Relaxed structures from a DFT study of C substituting for Si at the (101) twin boundary in C54 TiSi2

They can include metastable forms and reference structures, such as a clean host or a free molecule. Learned potentials proposed many of the starting structures, and made any amorphous part.

A bicrystal and its third vector (CSi111Ti56), relaxed in r2SCAN:
168
Lattice="8.228 4.885 0 -8.228 4.885 0 0 0 28.9872" pbc="T T T"
Si 2.456 2.665 0
Ti -3.07 2.871 0
Si -0.412 2.873 0
Si -6.573 5.106 0
Si 1.654 5.108 0
Si -3.706 5.315 0
Ti -1.047 5.313 0
Si 4.524 5.316 0
Ti 7.181 5.313 0
Si 2.457 7.552 0
Ti -3.07 7.756 0
Si -0.412 7.758 0
Ti 1.037 1.698 1.982
Ti -5.153 4.141 1.984
Si 0.288 4.138 2.041
Ti 3.075 4.141 1.981
Si -4.405 6.58 2.042
Ti 1.036 6.584 1.982
Si 3.824 6.581 2.04
Si 0.287 9.023 2.042
Si -1.759 1.707 2.069
Si -2.357 4.149 2.07
Si 5.87 4.149 2.07
Si -1.759 6.592 2.07
Si -0.309 0.541 4.137
Si -3.807 2.983 4.137
Ti -1.031 2.981 4.134
Si 1.757 2.953 4.102
Si 4.421 2.983 4.135
Si -5.874 5.396 4.102
Ti -3.085 5.423 4.133
Si -0.308 5.426 4.136
Si 2.354 5.396 4.1
Ti 5.143 5.423 4.134
Si 1.757 7.838 4.102
Ti -1.031 7.867 4.135
Si -2.364 1.817 6.211
Si 0.308 1.804 6.207
Si -4.428 4.245 6.203
Ti 1.026 4.245 6.183
Si 3.801 4.245 6.203
Si -1.753 4.259 6.21
Si 6.479 4.26 6.212
Ti -5.145 6.686 6.182
Si -2.365 6.705 6.208
Si 0.308 6.69 6.206
Ti 3.083 6.684 6.183
Ti 1.027 9.13 6.182
Ti -1.03 0.645 8.302
Ti -3.086 3.08 8.299
Si -0.31 3.084 8.283
Si 2.363 3.074 8.271
Ti 5.142 3.086 8.292
Si -6.479 5.517 8.273
Si -3.801 5.525 8.273
Ti -1.03 5.529 8.293
Si 1.746 5.515 8.273
Si 4.423 5.522 8.277
Si -0.307 7.975 8.28
Si 2.362 7.957 8.268
Ti -5.148 4.345 10.344
Si -4.444 6.791 10.33
Si 3.806 6.781 10.347
Si -1.755 1.928 10.393
Ti 1.027 1.911 10.358
Ti 3.086 4.342 10.365
Si -2.338 4.364 10.359
Si 0.31 4.352 10.362
Si 5.868 4.367 10.386
Si -1.744 6.822 10.361
Ti 1.026 6.797 10.352
Si 0.295 9.238 10.364
Si -3.82 3.173 12.427
Si 1.769 3.183 12.429
Si 4.43 3.185 12.439
Si -5.891 5.627 12.4
Si 2.348 5.619 12.424
Si -0.32 5.659 12.45
Si 1.748 8.066 12.419
Si -0.299 0.755 12.474
Ti -1.041 3.205 12.515
Ti -3.093 5.625 12.457
Ti 5.16 5.627 12.525
Ti -1.035 8.085 12.465
Si 0.41 2.032 14.493
Ti 3.14 1.984 14.494
Si -2.433 2.23 14.494
Si -4.525 4.417 14.494
Si 3.713 4.436 14.493
Ti -7.163 4.47 14.494
Ti 1.05 4.48 14.493
Si 6.569 4.613 14.494
Si -1.639 4.757 14.494
C -3.163 5.816 14.493
Si 0.348 6.925 14.494
Ti 3.065 6.891 14.493
Si -0.299 0.754 16.513
Ti -1.041 3.205 16.472
Si 4.43 3.185 16.548
Ti -3.094 5.625 16.53
Ti 5.16 5.627 16.463
Si -0.321 5.659 16.538
Ti -1.035 8.085 16.522
Si -3.82 3.173 16.56
Si 1.769 3.183 16.558
Si -5.891 5.627 16.587
Si 2.349 5.619 16.563
Si 1.747 8.066 16.569
Si -1.754 1.927 18.594
Ti 1.027 1.912 18.629
Ti -5.148 4.346 18.644
Ti 3.086 4.343 18.622
Si -2.338 4.364 18.628
Si 0.31 4.353 18.625
Si 5.868 4.367 18.6
Si -1.744 6.821 18.626
Ti 1.027 6.798 18.635
Si 3.806 6.782 18.639
Si 0.295 9.238 18.623
Si -4.444 6.791 18.657
Ti -1.03 0.644 20.686
Ti -3.086 3.08 20.688
Si -0.31 3.084 20.704
Si 2.363 3.075 20.717
Ti 5.142 3.086 20.695
Si -6.48 5.518 20.715
Si -3.801 5.525 20.714
Ti -1.03 5.529 20.694
Si 1.746 5.516 20.715
Si 4.423 5.523 20.71
Si -0.308 7.975 20.707
Si 2.362 7.957 20.72
Si -2.364 1.817 22.775
Si 0.307 1.804 22.781
Si -4.428 4.246 22.784
Ti 1.027 4.245 22.804
Si 3.802 4.245 22.784
Si -1.752 4.259 22.777
Si 6.48 4.26 22.775
Ti -5.145 6.686 22.806
Si -2.366 6.704 22.779
Si 0.308 6.69 22.781
Ti 3.083 6.685 22.804
Ti 1.027 9.131 22.805
Si -0.309 0.541 24.851
Si -3.807 2.982 24.85
Ti -1.031 2.98 24.853
Si 1.758 2.954 24.886
Si 4.42 2.982 24.852
Si -5.874 5.396 24.886
Ti -3.085 5.423 24.854
Si -0.308 5.426 24.851
Si 2.354 5.397 24.887
Ti 5.143 5.423 24.853
Si 1.757 7.839 24.885
Ti -1.032 7.866 24.853
Si -1.758 1.707 26.917
Si -2.358 4.149 26.917
Si 0.288 4.139 26.947
Si 5.869 4.149 26.917
Si -4.405 6.581 26.946
Si -1.758 6.592 26.917
Si 3.823 6.582 26.947
Si 0.288 9.023 26.945
Ti 1.037 1.698 27.006
Ti -5.153 4.141 27.003
Ti 3.075 4.141 27.007
Ti 1.036 6.584 27.005

A bicrystal and its third vector (CSi55Ti28), relaxed in r2SCAN:
84
Lattice="8.228 0 0 0 4.885 0 -0.0001 0.0001 29.0041" pbc="T T T"
Si 1.659 0.217 0.001
Si 4.525 0.427 0.001
Ti 7.183 0.425 0.001
Si 2.459 2.662 0.001
Ti 5.161 2.869 0.001
Si 7.818 2.87 0.001
Ti 1.038 1.696 1.979
Si 3.826 1.693 2.04
Si 0.289 4.135 2.041
Ti 3.078 4.138 1.981
Si 6.471 1.705 2.069
Si 5.874 4.147 2.069
Si 2.355 0.51 4.098
Ti 5.146 0.537 4.13
Si 7.924 0.54 4.134
Si 1.762 2.953 4.1
Si 4.422 2.981 4.134
Ti 7.199 2.98 4.131
Si 0.309 1.806 6.203
Ti 3.085 1.801 6.18
Si 5.866 1.817 6.203
Ti 1.029 4.247 6.179
Si 3.803 4.246 6.198
Si 6.481 4.259 6.204
Si 1.75 0.639 8.27
Si 4.429 0.637 8.268
Ti 7.203 0.644 8.287
Si 2.365 3.081 8.264
Ti 5.145 3.081 8.285
Si 7.926 3.089 8.28
Si 3.788 1.901 10.326
Ti 1.026 1.919 10.362
Si 6.491 1.932 10.362
Ti 3.088 4.342 10.356
Si 0.302 4.36 10.373
Si 5.887 4.355 10.355
Si 2.336 0.74 12.409
Si 1.766 3.183 12.431
Si 4.444 3.171 12.421
Ti 5.146 0.736 12.465
Si 7.904 0.769 12.479
Ti 7.198 3.21 12.468
C 5.067 0.906 14.504
Si 0.357 2.041 14.503
Ti 3.145 1.977 14.504
Si 3.716 4.394 14.504
Ti 1.075 4.478 14.504
Si 6.55 4.661 14.503
Ti 5.146 0.736 16.542
Si 7.904 0.77 16.528
Ti 7.197 3.211 16.538
Si 2.335 0.74 16.598
Si 1.766 3.183 16.576
Si 4.443 3.171 16.587
Ti 1.026 1.919 18.645
Si 6.491 1.932 18.645
Si 0.302 4.36 18.634
Si 3.787 1.901 18.682
Ti 3.087 4.342 18.651
Si 5.887 4.355 18.652
Si 1.75 0.639 20.736
Si 4.429 0.637 20.739
Ti 7.203 0.644 20.72
Si 2.365 3.081 20.743
Ti 5.145 3.081 20.722
Si 7.926 3.089 20.727
Si 0.308 1.807 22.804
Ti 3.084 1.801 22.827
Si 5.866 1.817 22.804
Ti 1.029 4.247 22.827
Si 3.802 4.246 22.809
Si 6.481 4.259 22.803
Si 2.355 0.51 24.909
Ti 5.145 0.537 24.877
Si 7.924 0.54 24.873
Si 1.761 2.953 24.907
Si 4.421 2.981 24.873
Ti 7.199 2.98 24.876
Si 6.471 1.705 26.938
Si 5.874 4.147 26.937
Ti 1.038 1.696 27.028
Si 3.825 1.693 26.967
Si 0.289 4.136 26.966
Ti 3.078 4.139 27.026
